Relaxed crystal structures

Ti2CrSi6 (C222), relaxed in r2SCAN:
{"group": "C222", "cell": {"a": 4.641, "b": 7.99, "c": 12.84}, "sites": [["Cr", "4k", 0.25, 0.25, 0.9201], ["Ti", "4j", 0, 0.5, 0.2461], ["Ti", "4k", 0.25, 0.25, 0.414], ["Si", "8l", 0.2564, 0.5854, 0.9201], ["Si", "8l", -0.0052, 0.1603, 0.2448], ["Si", "8l", 0.2566, 0.5807, 0.4159]]}
